Relaxed structures: P6/mmm YB2(10-10) on Pnma Pt3Ge2(100)

8 cells of YB2(10-10) on 2 of Pt3Ge2(100), with [2-42-3] along [010]; the film is strained by +3.4% and −1.0% in the plane and −0.2% along its normal. The learned potential PET-MAD placed the film on the substrate, for up to three pairs of terminations. DFT then relaxed up to 6 Å on each side of the interface, with the rest of the substrate held and the rest of the film rigid, and the same atoms of each slab alone.

The interface (80 B, 32 Ge, 48 Pt and 40 Y atoms), relaxed in r2SCAN+rVV10:
200
Lattice="0 7.5684 0 -13.758 0 0 0 0 38.4" pbc="T T F"
Pt -10.878 1.888 6.678
Pt -8.039 1.89 6.674
Pt -3.999 1.888 6.678
Pt -1.16 1.89 6.674
Ge -12.897 0.274 6.954
Ge -6.018 0.274 6.954
Ge -12.893 3.503 6.966
Ge -6.014 3.503 6.966
Ge -9.464 4.021 7.07
Ge -2.585 4.021 7.07
Ge -9.461 7.329 7.075
Ge -2.582 7.329 7.075
Pt -11.451 5.674 7.343
Pt -7.453 5.672 7.314
Pt -4.573 5.674 7.343
Pt -0.574 5.672 7.314
Pt -11.203 0.417 8.972
Pt -7.731 0.404 8.954
Pt -4.324 0.417 8.972
Pt -0.852 0.404 8.954
Pt -11.197 3.363 8.976
Pt -7.74 3.375 8.957
Pt -4.318 3.363 8.976
Pt -0.861 3.375 8.957
Ge -11.19 5.675 9.931
Ge -7.724 5.675 9.898
Ge -4.311 5.675 9.931
Ge -0.845 5.675 9.898
Ge -9.447 1.888 10.13
Ge -2.568 1.888 10.13
Ge -12.924 1.892 10.173
Ge -6.045 1.892 10.173
Pt -12.911 4.233 11.18
Pt -9.446 4.236 11.162
Pt -6.032 4.233 11.18
Pt -2.567 4.236 11.162
Pt -12.914 7.118 11.182
Pt -9.446 7.115 11.162
Pt -6.035 7.118 11.182
Pt -2.567 7.115 11.162
Pt -13.103 1.889 12.665
Pt -2.379 1.88 12.734
Pt -6.25 1.841 12.777
Pt -9.219 1.912 12.765
Ge -4.273 0.167 13.033
Ge -11.136 3.569 12.972
Ge -4.358 3.592 13.027
Ge -11.142 0.17 13.069
Ge -0.856 3.985 13.089
Ge -0.861 7.329 13.097
Ge -7.721 3.958 13.238
Ge -7.789 7.33 13.22
Pt -2.724 5.615 13.542
Pt -12.667 5.666 13.525
Pt -9.658 5.553 13.608
Pt -5.756 5.763 13.584
Pt -12.923 0.438 14.987
Pt -12.735 3.322 14.981
Pt -9.523 0.334 15.107
Pt -2.625 0.32 15.101
Pt -2.958 3.291 15.113
Pt -6.1 3.411 15.126
Pt -6.5 0.542 15.42
Pt -9.093 3.134 15.459
Ge -0.938 2.038 15.687
Ge -13.248 5.579 15.996
Ge -2.107 5.539 16.072
Ge -5.71 5.828 16.069
Ge -9.646 5.51 16.155
Ge -11.129 1.858 16.325
Ge -4.418 1.526 16.363
Ge -7.425 2.131 17.048
Pt -11.635 7.046 17.285
Pt -4.505 3.844 17.421
Pt -11.451 4.114 17.387
Pt -7.448 4.706 17.469
Pt -3.786 6.783 17.547
Pt -0.286 0.734 17.733
Pt -1.749 3.282 17.726
Pt -8.711 7.361 17.719
B -6.15 3.057 18.761
B -2.894 4.76 18.852
B -12.994 6.944 19.029
B -7.92 5.905 19.087
B -9.445 0.911 19.217
B -0.998 2.017 19.168
B -4.368 0.011 19.275
B -11.256 3.861 19.304
Y -6.836 0.657 19.649
Y -12.034 1.586 19.593
Y -8.756 3.386 19.645
Y -0.035 4.417 19.568
Y -3.641 2.416 19.703
Y -5.356 5.304 19.711
Y -10.508 6.194 19.724
Y -1.843 7.164 19.712
B -6.182 2.996 20.677
B -2.771 4.835 20.69
B -12.997 6.743 20.737
B -9.615 1.067 20.843
B -0.989 2.008 20.831
B -7.893 5.815 20.779
B -4.446 0.126 20.883
B -11.291 3.875 20.905
B -0.146 0.577 21.704
B -5.304 1.527 21.731
B -1.864 3.418 21.678
B -7.037 4.372 21.666
B -12.177 5.31 21.739
B -3.566 6.242 21.713
B -8.73 7.199 21.722
B -10.438 2.459 21.772
Y -11.316 0.111 22.633
Y -2.702 1.057 22.64
Y -7.861 2.009 22.59
Y -13.045 2.936 22.623
Y -4.444 3.891 22.592
Y -9.581 4.84 22.636
Y -1.004 5.773 22.591
Y -6.177 6.731 22.639
B -0.131 0.556 23.598
B -5.311 1.542 23.598
B -10.449 2.463 23.617
B -1.862 3.44 23.585
B -7.022 4.355 23.59
B -12.185 5.315 23.606
B -3.574 6.246 23.603
B -8.739 7.213 23.608
B -4.438 0.107 24.538
B -9.597 1.053 24.538
B -0.998 1.999 24.538
B -6.158 2.945 24.538
B -11.317 3.891 24.538
B -2.718 4.837 24.538
B -7.877 5.783 24.538
B -13.037 6.729 24.538
Y -7.018 0.58 25.487
Y -12.177 1.526 25.487
Y -3.578 2.472 25.487
Y -8.737 3.418 25.487
Y -0.139 4.364 25.487
Y -5.298 5.31 25.487
Y -10.457 6.256 25.487
Y -1.858 7.202 25.487
B -4.438 0.107 26.436
B -9.597 1.053 26.436
B -0.998 1.999 26.436
B -6.158 2.945 26.436
B -11.317 3.891 26.436
B -2.718 4.837 26.436
B -7.877 5.783 26.436
B -13.037 6.729 26.436
B -0.138 0.578 27.364
B -5.297 1.524 27.364
B -10.456 2.47 27.364
B -1.858 3.416 27.364
B -7.017 4.362 27.364
B -12.176 5.309 27.364
B -3.577 6.255 27.364
B -8.737 7.201 27.364
Y -11.318 0.106 28.371
Y -2.719 1.052 28.371
Y -7.878 1.998 28.371
Y -13.038 2.945 28.371
Y -4.439 3.89 28.371
Y -9.598 4.837 28.371
Y -0.999 5.783 28.371
Y -6.159 6.729 28.371
B -0.138 0.581 29.231
B -5.297 1.527 29.231
B -10.457 2.473 29.231
B -1.858 3.419 29.231
B -7.017 4.365 29.231
B -12.176 5.311 29.231
B -3.578 6.258 29.231
B -8.737 7.204 29.231
B -4.437 0.102 30.124
B -9.596 1.049 30.124
B -0.997 1.995 30.124
B -6.157 2.941 30.124
B -11.316 3.887 30.124
B -2.717 4.833 30.124
B -7.876 5.779 30.124
B -13.035 6.725 30.124
Y -7.014 0.579 31.52
Y -12.173 1.525 31.52
Y -3.575 2.471 31.52
Y -8.734 3.417 31.52
Y -0.135 4.363 31.52
Y -5.294 5.309 31.52
Y -10.454 6.255 31.52
Y -1.855 7.201 31.52
B -4.438 0.108 31.765
B -9.597 1.054 31.765
B -0.999 2 31.765
B -6.158 2.946 31.765
B -11.317 3.892 31.765
B -2.718 4.838 31.765
B -7.878 5.784 31.765
B -13.037 6.73 31.765

The strained slab of P6/mmm YB2(10-10) alone (80 B and 40 Y atoms), relaxed in r2SCAN+rVV10:
120
Lattice="0 7.5684 0 -13.758 0 0 0 0 25.6" pbc="T T F"
B -9.6 0.936 6.526
B -1.001 1.883 6.525
B -6.16 2.828 6.526
B -11.319 3.774 6.526
B -2.722 4.721 6.526
B -7.881 5.667 6.526
B -13.039 6.613 6.525
B -4.44 7.558 6.526
Y -7.022 0.462 6.759
Y -12.181 1.409 6.756
Y -3.583 2.354 6.757
Y -8.742 3.3 6.758
Y -0.143 4.247 6.759
Y -5.303 5.193 6.757
Y -10.462 6.139 6.758
Y -1.862 7.085 6.758
B -9.6 0.934 8.156
B -1.002 1.879 8.155
B -6.161 2.826 8.155
B -11.32 3.772 8.155
B -2.721 4.718 8.156
B -7.881 5.664 8.155
B -13.041 6.61 8.155
B -4.441 7.556 8.155
B -0.145 0.461 9.052
B -5.304 1.408 9.052
B -10.463 2.354 9.052
B -1.864 3.3 9.052
B -7.024 4.246 9.052
B -12.183 5.192 9.052
B -3.584 6.138 9.052
B -8.743 7.084 9.052
Y -2.722 0.935 9.92
Y -7.881 1.881 9.92
Y -13.041 2.826 9.919
Y -4.442 3.773 9.919
Y -9.601 4.719 9.92
Y -1.002 5.665 9.92
Y -6.162 6.611 9.92
Y -11.321 7.557 9.919
B -0.146 0.461 10.928
B -5.305 1.407 10.928
B -10.464 2.353 10.928
B -1.865 3.299 10.928
B -7.025 4.245 10.928
B -12.184 5.191 10.928
B -3.585 6.137 10.928
B -8.744 7.083 10.928
B -9.604 0.934 11.852
B -1.006 1.88 11.852
B -6.165 2.826 11.852
B -11.324 3.772 11.852
B -2.725 4.718 11.852
B -7.885 5.664 11.852
B -13.044 6.61 11.852
B -4.445 7.556 11.852
Y -7.025 0.461 12.8
Y -12.184 1.407 12.8
Y -3.585 2.353 12.8
Y -8.745 3.299 12.8
Y -0.146 4.245 12.8
Y -5.305 5.191 12.8
Y -10.464 6.137 12.8
Y -1.866 7.083 12.8
B -9.604 0.934 13.75
B -1.006 1.88 13.75
B -6.165 2.826 13.75
B -11.324 3.772 13.75
B -2.725 4.718 13.75
B -7.885 5.664 13.75
B -13.044 6.61 13.75
B -4.445 7.556 13.75
B -0.145 0.459 14.678
B -5.304 1.405 14.678
B -10.464 2.351 14.678
B -1.865 3.297 14.678
B -7.024 4.243 14.678
B -12.183 5.189 14.678
B -3.585 6.135 14.678
B -8.744 7.082 14.678
Y -2.726 0.933 15.685
Y -7.886 1.879 15.685
Y -13.045 2.825 15.685
Y -4.446 3.771 15.685
Y -9.605 4.717 15.685
Y -1.007 5.664 15.685
Y -6.166 6.61 15.685
Y -11.325 7.556 15.685
B -0.145 0.462 16.545
B -5.305 1.408 16.545
B -10.464 2.354 16.545
B -1.865 3.3 16.545
B -7.024 4.246 16.545
B -12.184 5.192 16.545
B -3.585 6.138 16.545
B -8.744 7.084 16.545
B -9.603 0.929 17.437
B -1.004 1.875 17.437
B -6.164 2.822 17.437
B -11.323 3.768 17.437
B -2.724 4.714 17.437
B -7.883 5.66 17.437
B -13.043 6.606 17.437
B -4.444 7.552 17.437
Y -7.021 0.46 18.833
Y -12.181 1.406 18.833
Y -3.582 2.352 18.833
Y -8.741 3.298 18.833
Y -0.142 4.244 18.833
Y -5.302 5.19 18.833
Y -10.461 6.136 18.833
Y -1.862 7.082 18.833
B -9.605 0.934 19.078
B -1.006 1.881 19.078
B -6.165 2.827 19.078
B -11.324 3.773 19.078
B -2.726 4.719 19.078
B -7.885 5.665 19.078
B -13.044 6.611 19.078
B -4.445 7.557 19.078

The interface (80 B, 32 Ge, 48 Pt and 40 Y atoms), relaxed in r2SCAN+rVV10:
200
Lattice="0 7.5684 0 -13.758 0 0 0 0 40.32" pbc="T T F"
Pt -10.878 1.888 7.388
Pt -8.039 1.89 7.384
Pt -3.999 1.888 7.388
Pt -1.16 1.89 7.384
Ge -12.897 0.274 7.664
Ge -6.018 0.274 7.664
Ge -12.893 3.503 7.676
Ge -6.014 3.503 7.676
Ge -9.464 4.021 7.78
Ge -2.585 4.021 7.78
Ge -9.461 7.329 7.785
Ge -2.582 7.329 7.785
Pt -7.453 5.672 8.024
Pt -0.574 5.672 8.024
Pt -11.451 5.674 8.053
Pt -4.573 5.674 8.053
Pt -11.203 0.417 9.682
Pt -7.731 0.404 9.664
Pt -4.324 0.417 9.682
Pt -0.852 0.404 9.664
Pt -11.197 3.363 9.686
Pt -7.74 3.375 9.667
Pt -4.318 3.363 9.686
Pt -0.861 3.375 9.667
Ge -11.19 5.675 10.641
Ge -7.724 5.675 10.608
Ge -4.311 5.675 10.641
Ge -0.845 5.675 10.608
Ge -9.447 1.888 10.84
Ge -2.568 1.888 10.84
Ge -12.924 1.892 10.882
Ge -6.045 1.892 10.882
Pt -12.911 4.233 11.89
Pt -9.446 4.236 11.872
Pt -6.032 4.233 11.89
Pt -2.567 4.236 11.872
Pt -12.914 7.118 11.892
Pt -9.446 7.115 11.872
Pt -6.035 7.118 11.892
Pt -2.567 7.115 11.872
Pt -9.297 1.833 13.347
Pt -13.126 1.898 13.438
Pt -6.249 1.908 13.411
Pt -2.359 1.909 13.409
Ge -11.209 3.636 13.708
Ge -4.294 3.589 13.742
Ge -11.236 0.182 13.804
Ge -4.272 0.192 13.805
Ge -0.84 7.349 13.82
Ge -7.764 7.373 13.83
Ge -7.723 3.965 13.862
Ge -0.854 3.953 13.964
Pt -5.828 5.69 14.212
Pt -12.729 5.643 14.323
Pt -2.801 5.646 14.252
Pt -9.725 5.764 14.283
Pt -9.478 3.348 15.541
Pt -2.299 0.388 15.795
Pt -6.27 0.514 15.817
Pt -13.008 0.405 15.876
Pt -9.21 0.609 15.902
Pt -12.834 3.335 15.886
Pt -5.848 3.346 15.86
Pt -2.612 3.375 15.901
Ge -6.089 5.687 16.63
Ge -9.696 5.96 16.767
Ge -11.164 1.712 16.949
Ge -4.215 1.827 16.939
Ge -2.378 5.651 16.852
Ge -0.878 1.982 16.959
Ge -12.95 5.668 16.96
Ge -7.674 1.963 17.249
Pt -7.998 4.433 17.549
Pt -4.239 7.044 17.488
Pt -10.879 4.089 17.81
Pt -11.281 7.161 18.451
Pt -4.663 3.494 18.706
Pt -13.105 2.544 18.797
Pt -0.925 5.207 18.771
Pt -6.232 6.076 19.033
Y -0.192 0.066 19.881
Y -5.36 1.015 19.941
Y -2.089 2.826 19.877
Y -8.854 6.6 19.909
Y -10.425 2.005 19.959
Y -3.498 5.862 19.988
Y -7.192 3.707 20.101
Y -12.165 4.846 20.119
B -13.071 2.432 21.104
B -4.526 3.414 21.11
B -1.049 5.217 21.111
B -11.36 7.191 21.118
B -2.782 0.552 21.215
B -6.235 6.211 21.202
B -7.943 1.438 21.265
B -9.638 4.316 21.327
B -12.226 1.013 21.963
B -3.64 1.958 22.015
B -0.201 3.831 22.006
B -5.364 4.803 22.034
B -1.913 6.698 22.041
B -7.087 0.054 22.06
B -8.808 2.887 22.096
B -10.493 5.729 22.051
Y -9.661 0.52 22.947
Y -1.053 1.486 22.924
Y -2.776 4.325 22.932
Y -13.108 6.213 22.935
Y -6.202 2.422 22.955
Y -11.386 3.361 22.976
Y -7.928 5.266 22.988
Y -4.487 7.161 22.963
B -7.076 0.06 23.943
B -12.233 0.998 23.891
B -3.642 1.975 23.899
B -8.805 2.882 23.95
B -0.201 3.838 23.903
B -5.347 4.785 23.927
B -10.517 5.749 23.922
B -1.906 6.677 23.906
B -2.768 0.533 24.846
B -13.101 2.423 24.848
B -1.054 5.259 24.848
B -11.381 7.155 24.849
B -7.936 1.472 24.871
B -4.493 3.38 24.86
B -9.659 4.315 24.865
B -6.211 6.207 24.868
Y -0.197 0.059 25.803
Y -5.356 1.005 25.803
Y -10.515 1.951 25.803
Y -1.916 2.897 25.803
Y -7.076 3.843 25.803
Y -12.235 4.789 25.803
Y -3.636 5.735 25.803
Y -8.795 6.681 25.803
B -2.776 0.532 26.752
B -7.935 1.478 26.752
B -13.095 2.424 26.752
B -4.496 3.37 26.752
B -9.655 4.316 26.752
B -1.056 5.262 26.752
B -6.216 6.208 26.752
B -11.375 7.154 26.752
B -7.076 0.059 27.701
B -12.235 1.005 27.701
B -3.636 1.951 27.701
B -8.795 2.897 27.701
B -0.197 3.843 27.701
B -5.356 4.789 27.701
B -10.515 5.735 27.701
B -1.916 6.681 27.701
Y -9.656 0.531 28.65
Y -1.057 1.477 28.65
Y -6.216 2.423 28.65
Y -11.376 3.369 28.65
Y -2.777 4.315 28.65
Y -7.936 5.261 28.65
Y -13.095 6.207 28.65
Y -4.497 7.153 28.65
B -7.076 0.059 29.583
B -12.236 1.005 29.583
B -3.637 1.951 29.583
B -8.796 2.897 29.583
B -0.198 3.843 29.583
B -5.357 4.789 29.583
B -10.516 5.735 29.583
B -1.917 6.681 29.583
B -2.778 0.529 30.508
B -7.938 1.475 30.508
B -13.097 2.421 30.508
B -4.498 3.367 30.508
B -9.657 4.313 30.508
B -1.058 5.259 30.508
B -6.218 6.205 30.508
B -11.377 7.151 30.508
Y -0.194 0.057 31.502
Y -5.353 1.003 31.502
Y -10.512 1.949 31.502
Y -1.913 2.895 31.502
Y -7.073 3.841 31.502
Y -12.232 4.787 31.502
Y -3.633 5.733 31.502
Y -8.792 6.679 31.502
B -2.776 0.532 32.514
B -7.935 1.478 32.514
B -13.094 2.424 32.514
B -4.496 3.37 32.514
B -9.655 4.316 32.514
B -1.056 5.262 32.514
B -6.215 6.208 32.514
B -11.375 7.154 32.514
B -7.073 0.059 32.97
B -12.232 1.005 32.97
B -3.634 1.951 32.97
B -8.793 2.897 32.97
B -0.194 3.843 32.97
B -5.353 4.789 32.97
B -10.513 5.736 32.97
B -1.914 6.682 32.97

The strained slab of P6/mmm YB2(10-10) alone (80 B and 40 Y atoms), relaxed in r2SCAN+rVV10:
120
Lattice="0 7.5684 0 -13.758 0 0 0 0 25.92" pbc="T T F"
Y -0.174 0.047 6.556
Y -5.336 0.993 6.556
Y -10.492 1.939 6.557
Y -1.897 2.885 6.556
Y -7.053 3.831 6.556
Y -12.215 4.777 6.556
Y -3.614 5.723 6.556
Y -8.776 6.669 6.556
B -2.756 0.52 7.597
B -7.915 1.466 7.596
B -13.074 2.412 7.597
B -4.475 3.358 7.596
B -9.634 4.304 7.597
B -1.036 5.25 7.596
B -6.195 6.196 7.597
B -11.354 7.142 7.596
B -7.055 0.046 8.467
B -12.214 0.993 8.467
B -3.615 1.939 8.467
B -8.774 2.885 8.467
B -0.176 3.831 8.467
B -5.335 4.777 8.467
B -10.494 5.723 8.467
B -1.895 6.669 8.467
Y -9.634 0.52 9.386
Y -1.036 1.466 9.386
Y -6.195 2.412 9.386
Y -11.354 3.358 9.386
Y -2.755 4.304 9.386
Y -7.915 5.25 9.386
Y -13.074 6.196 9.386
Y -4.475 7.142 9.386
B -7.054 0.047 10.357
B -12.214 0.992 10.357
B -3.615 1.939 10.357
B -8.774 2.885 10.358
B -0.175 3.831 10.358
B -5.335 4.777 10.358
B -10.494 5.723 10.357
B -1.896 6.669 10.358
B -2.755 0.52 11.287
B -7.915 1.466 11.287
B -13.074 2.412 11.287
B -4.475 3.358 11.287
B -9.634 4.304 11.287
B -1.036 5.25 11.287
B -6.195 6.196 11.287
B -11.354 7.142 11.287
Y -0.176 0.047 12.253
Y -5.335 0.993 12.253
Y -10.494 1.939 12.253
Y -1.895 2.885 12.253
Y -7.055 3.831 12.253
Y -12.214 4.777 12.253
Y -3.615 5.723 12.253
Y -8.774 6.669 12.253
B -2.755 0.52 13.202
B -7.914 1.466 13.202
B -13.074 2.412 13.202
B -4.475 3.358 13.202
B -9.634 4.304 13.202
B -1.035 5.25 13.202
B -6.195 6.196 13.202
B -11.354 7.142 13.202
B -7.055 0.047 14.151
B -12.214 0.993 14.151
B -3.615 1.939 14.151
B -8.774 2.885 14.151
B -0.176 3.831 14.151
B -5.335 4.777 14.151
B -10.494 5.723 14.151
B -1.895 6.669 14.151
Y -9.635 0.519 15.1
Y -1.036 1.465 15.1
Y -6.195 2.411 15.1
Y -11.355 3.357 15.1
Y -2.756 4.303 15.1
Y -7.915 5.249 15.1
Y -13.074 6.195 15.1
Y -4.476 7.141 15.1
B -7.055 0.047 16.034
B -12.215 0.993 16.034
B -3.616 1.939 16.034
B -8.775 2.885 16.034
B -0.177 3.831 16.034
B -5.336 4.777 16.034
B -10.495 5.723 16.034
B -1.896 6.669 16.034
B -2.757 0.517 16.958
B -7.917 1.463 16.958
B -13.076 2.409 16.958
B -4.477 3.355 16.958
B -9.636 4.301 16.958
B -1.038 5.247 16.958
B -6.197 6.193 16.958
B -11.356 7.139 16.958
Y -0.172 0.045 17.952
Y -5.332 0.991 17.952
Y -10.491 1.937 17.952
Y -1.892 2.883 17.952
Y -7.051 3.829 17.952
Y -12.211 4.775 17.952
Y -3.612 5.721 17.952
Y -8.771 6.667 17.952
B -2.755 0.519 18.964
B -7.914 1.465 18.964
B -13.073 2.412 18.964
B -4.475 3.358 18.964
B -9.634 4.304 18.964
B -1.035 5.25 18.964
B -6.194 6.196 18.964
B -11.354 7.142 18.964
B -7.052 0.047 19.42
B -12.211 0.993 19.42
B -3.613 1.939 19.42
B -8.772 2.885 19.42
B -0.173 3.831 19.42
B -5.332 4.777 19.42
B -10.492 5.723 19.42
B -1.893 6.669 19.42

The interface (80 B, 32 Ge, 48 Pt and 40 Y atoms), relaxed in r2SCAN+rVV10:
200
Lattice="0 7.5684 0 -13.758 0 0 0 0 38.4" pbc="T T F"
Pt -8.039 1.89 6.747
Pt -1.16 1.89 6.747
Pt -10.878 1.888 6.752
Pt -3.999 1.888 6.752
Ge -12.897 0.274 7.028
Ge -6.018 0.274 7.028
Ge -12.893 3.503 7.039
Ge -6.014 3.503 7.039
Ge -9.464 4.021 7.143
Ge -2.585 4.021 7.143
Ge -9.461 7.329 7.149
Ge -2.582 7.329 7.149
Pt -11.451 5.674 7.416
Pt -7.453 5.672 7.387
Pt -4.573 5.674 7.416
Pt -0.574 5.672 7.387
Pt -11.203 0.417 9.045
Pt -7.731 0.404 9.028
Pt -4.324 0.417 9.045
Pt -0.852 0.404 9.028
Pt -11.197 3.363 9.05
Pt -7.74 3.375 9.03
Pt -4.318 3.363 9.05
Pt -0.861 3.375 9.03
Ge -11.19 5.675 10.004
Ge -7.724 5.675 9.971
Ge -4.311 5.675 10.004
Ge -0.845 5.675 9.971
Ge -12.924 1.892 10.246
Ge -9.447 1.888 10.204
Ge -6.045 1.892 10.246
Ge -2.568 1.888 10.204
Pt -9.446 4.236 11.236
Pt -2.567 4.236 11.236
Pt -9.446 7.115 11.236
Pt -2.567 7.115 11.236
Pt -12.911 4.233 11.253
Pt -6.032 4.233 11.253
Pt -12.914 7.118 11.256
Pt -6.035 7.118 11.256
Pt -13.078 1.894 12.827
Pt -6.222 1.872 12.789
Pt -2.366 1.894 12.796
Pt -9.263 1.951 12.838
Ge -4.281 3.623 13.028
Ge -11.143 0.132 13.124
Ge -11.176 3.605 13.149
Ge -0.873 7.338 13.141
Ge -4.296 0.222 13.206
Ge -7.72 4.022 13.188
Ge -7.762 7.348 13.182
Ge -0.834 3.971 13.31
Pt -12.658 5.673 13.643
Pt -5.773 5.725 13.594
Pt -2.773 5.701 13.597
Pt -9.65 5.602 13.659
Pt -5.904 3.415 15.075
Pt -13.349 0.392 15.222
Pt -9.306 0.428 15.187
Pt -6.183 0.412 15.232
Pt -2.529 0.477 15.23
Pt -2.692 3.421 15.156
Pt -12.862 3.35 15.294
Pt -9.9 3.35 15.658
Ge -7.766 2.204 16.024
Ge -11.392 1.521 16.173
Ge -12.895 5.734 16.18
Ge -9.485 5.736 16.16
Ge -6.017 5.702 16.153
Ge -2.601 5.729 16.153
Ge -4.329 1.846 16.28
Ge -0.977 2.122 16.377
Pt -4.369 4.158 17.361
Pt -7.843 4.306 17.479
Pt -0.825 4.497 17.586
Pt -11.053 7.149 17.567
Pt -4.356 7.187 17.617
Pt -7.642 0.394 17.673
Pt -1.226 7.427 17.715
Pt -11.568 4.313 17.836
B -9.695 3.33 17.933
B -5.741 1.033 18.268
B -9.732 1.032 18.551
B -1.001 2.215 18.571
B -6.034 3.552 18.642
B -2.747 4.851 18.612
B -13.013 7.204 18.645
B -7.816 6.075 18.735
B -10.358 2.581 19.29
B -12.257 5.779 19.344
B -0.12 0.945 19.379
B -1.86 3.524 19.384
B -3.384 6.34 19.351
B -5.511 2.092 19.507
B -6.967 4.802 19.493
B -8.762 7.395 19.462
Y -2.913 1.256 19.962
Y -7.931 2.31 20.04
Y -9.725 5.066 20.04
Y -12.983 3.236 20.081
Y -0.974 6.019 20.191
Y -6.059 7.08 20.206
Y -11.358 0.431 20.318
Y -4.421 4.206 20.327
B -0.173 0.889 21.226
B -5.336 1.883 21.228
B -10.424 2.749 21.169
B -1.829 3.647 21.204
B -12.172 5.591 21.159
B -3.533 6.551 21.152
B -8.711 7.471 21.233
B -7.068 4.661 21.257
B -4.431 0.418 22.115
B -9.586 1.35 22.133
B -1.009 2.27 22.13
B -11.302 4.179 22.078
B -2.688 5.112 22.141
B -6.166 3.258 22.171
B -7.884 6.074 22.157
B -13.057 7.028 22.151
Y -0.129 4.645 23.044
Y -1.865 7.495 23.037
Y -7.036 0.877 23.051
Y -12.192 1.825 23.057
Y -3.561 2.756 23.055
Y -8.729 3.709 23.054
Y -5.304 5.612 23.056
Y -10.449 6.539 23.051
B -4.438 0.399 24.004
B -9.597 1.345 24.004
B -0.998 2.291 24.004
B -6.158 3.237 24.004
B -11.317 4.183 24.004
B -2.718 5.129 24.004
B -7.877 6.075 24.004
B -13.037 7.021 24.004
B -0.138 0.872 24.953
B -5.298 1.818 24.953
B -10.457 2.764 24.953
B -1.858 3.71 24.953
B -7.017 4.656 24.953
B -12.177 5.602 24.953
B -3.578 6.548 24.953
B -8.737 7.494 24.953
Y -11.317 0.399 25.902
Y -2.718 1.345 25.902
Y -7.877 2.291 25.902
Y -13.037 3.237 25.902
Y -4.438 4.183 25.902
Y -9.597 5.129 25.902
Y -0.998 6.075 25.902
Y -6.158 7.021 25.902
B -0.139 0.872 26.847
B -5.299 1.818 26.847
B -10.458 2.764 26.847
B -1.859 3.71 26.847
B -7.018 4.656 26.847
B -12.178 5.602 26.847
B -3.579 6.548 26.847
B -8.738 7.494 26.847
B -4.438 0.398 27.773
B -9.598 1.344 27.773
B -0.999 2.29 27.773
B -6.158 3.236 27.773
B -11.317 4.182 27.773
B -2.719 5.128 27.773
B -7.878 6.074 27.773
B -13.037 7.02 27.773
Y -7.019 0.87 28.769
Y -12.179 1.816 28.769
Y -3.58 2.762 28.769
Y -8.739 3.708 28.769
Y -0.14 4.654 28.769
Y -5.3 5.6 28.769
Y -10.459 6.546 28.769
Y -1.86 7.492 28.769
B -4.441 0.397 29.711
B -9.6 1.343 29.711
B -1.002 2.289 29.711
B -6.161 3.235 29.711
B -11.32 4.181 29.711
B -2.721 5.127 29.711
B -7.881 6.073 29.711
B -13.04 7.019 29.711
B -0.14 0.871 30.577
B -5.299 1.817 30.577
B -10.458 2.763 30.577
B -1.859 3.709 30.577
B -7.019 4.655 30.577
B -12.178 5.601 30.577
B -3.579 6.547 30.577
B -8.738 7.493 30.577
Y -11.317 0.398 31.654
Y -2.719 1.344 31.654
Y -7.878 2.29 31.654
Y -13.037 3.236 31.654
Y -4.438 4.183 31.654
Y -9.598 5.128 31.654
Y -0.999 6.075 31.654
Y -6.158 7.021 31.654

The strained slab of P6/mmm YB2(10-10) alone (80 B and 40 Y atoms), relaxed in r2SCAN+rVV10:
120
Lattice="0 7.5684 0 -13.758 0 0 0 0 26.88" pbc="T T F"
B -10.112 2.269 6.792
B -5.621 2.333 6.787
B -9.342 0.949 6.878
B -6.392 3.651 6.88
B -0.991 2.306 7.346
B -7.868 6.087 7.342
B -2.666 5.014 7.372
B -13.075 7.167 7.373
B -0.161 0.97 7.772
B -1.822 3.643 7.772
B -7.105 4.774 7.796
B -8.63 7.401 7.8
B -12.35 5.931 8.018
B -3.389 6.249 8.019
B -5.376 1.842 8.189
B -10.365 2.768 8.188
Y -2.901 1.225 8.503
Y -12.839 3.387 8.502
Y -7.872 2.304 8.561
Y -9.791 5.139 8.556
Y -5.95 7.04 8.562
Y -11.205 0.486 8.675
Y -4.533 4.126 8.675
Y -0.991 6.09 8.761
B -0.142 0.96 9.701
B -1.841 3.652 9.702
B -7.037 4.72 9.687
B -12.184 5.677 9.748
B -3.556 6.504 9.749
B -8.701 7.461 9.688
B -5.269 1.762 9.818
B -10.471 2.851 9.817
B -0.991 2.306 10.609
B -7.869 6.09 10.607
B -4.428 0.382 10.671
B -9.575 1.37 10.651
B -6.165 3.242 10.651
B -11.312 4.23 10.67
B -2.71 5.111 10.666
B -13.03 7.069 10.666
Y -7.03 0.877 11.553
Y -12.19 1.837 11.563
Y -3.55 2.776 11.563
Y -8.711 3.735 11.552
Y -0.139 4.669 11.564
Y -5.293 5.598 11.564
Y -10.447 6.582 11.563
Y -1.843 7.512 11.564
B -4.431 0.414 12.514
B -9.59 1.36 12.514
B -0.991 2.306 12.514
B -6.15 3.252 12.514
B -11.309 4.198 12.514
B -2.711 5.144 12.514
B -7.87 6.09 12.514
B -13.029 7.036 12.514
B -0.131 0.887 13.463
B -5.29 1.833 13.463
B -10.45 2.779 13.463
B -1.851 3.725 13.463
B -7.01 4.671 13.463
B -12.169 5.617 13.463
B -3.571 6.563 13.463
B -8.73 7.509 13.463
Y -11.309 0.414 14.412
Y -2.711 1.36 14.412
Y -7.87 2.306 14.412
Y -13.029 3.252 14.412
Y -4.431 4.198 14.412
Y -9.59 5.144 14.412
Y -0.991 6.09 14.412
Y -6.15 7.036 14.412
B -0.132 0.887 15.356
B -5.291 1.834 15.356
B -10.451 2.78 15.356
B -1.852 3.726 15.356
B -7.011 4.672 15.356
B -12.17 5.618 15.356
B -3.572 6.564 15.356
B -8.731 7.51 15.356
B -4.431 0.413 16.283
B -9.59 1.359 16.283
B -0.992 2.305 16.283
B -6.151 3.251 16.283
B -11.31 4.197 16.283
B -2.711 5.143 16.283
B -7.871 6.089 16.283
B -13.03 7.035 16.283
Y -7.012 0.886 17.278
Y -12.171 1.832 17.278
Y -3.573 2.778 17.278
Y -8.732 3.724 17.278
Y -0.133 4.67 17.278
Y -5.292 5.616 17.278
Y -10.452 6.562 17.278
Y -1.853 7.508 17.278
B -4.434 0.412 18.22
B -9.593 1.358 18.22
B -0.994 2.304 18.22
B -6.154 3.25 18.22
B -11.313 4.196 18.22
B -2.714 5.143 18.22
B -7.873 6.089 18.22
B -13.033 7.035 18.22
B -0.132 0.886 19.087
B -5.292 1.832 19.087
B -10.451 2.778 19.087
B -1.852 3.724 19.087
B -7.011 4.67 19.087
B -12.171 5.616 19.087
B -3.572 6.562 19.087
B -8.731 7.508 19.087
Y -11.31 0.414 20.164
Y -2.711 1.36 20.164
Y -7.871 2.306 20.164
Y -13.03 3.252 20.164
Y -4.431 4.198 20.164
Y -9.59 5.144 20.164
Y -0.992 6.09 20.164
Y -6.151 7.036 20.164
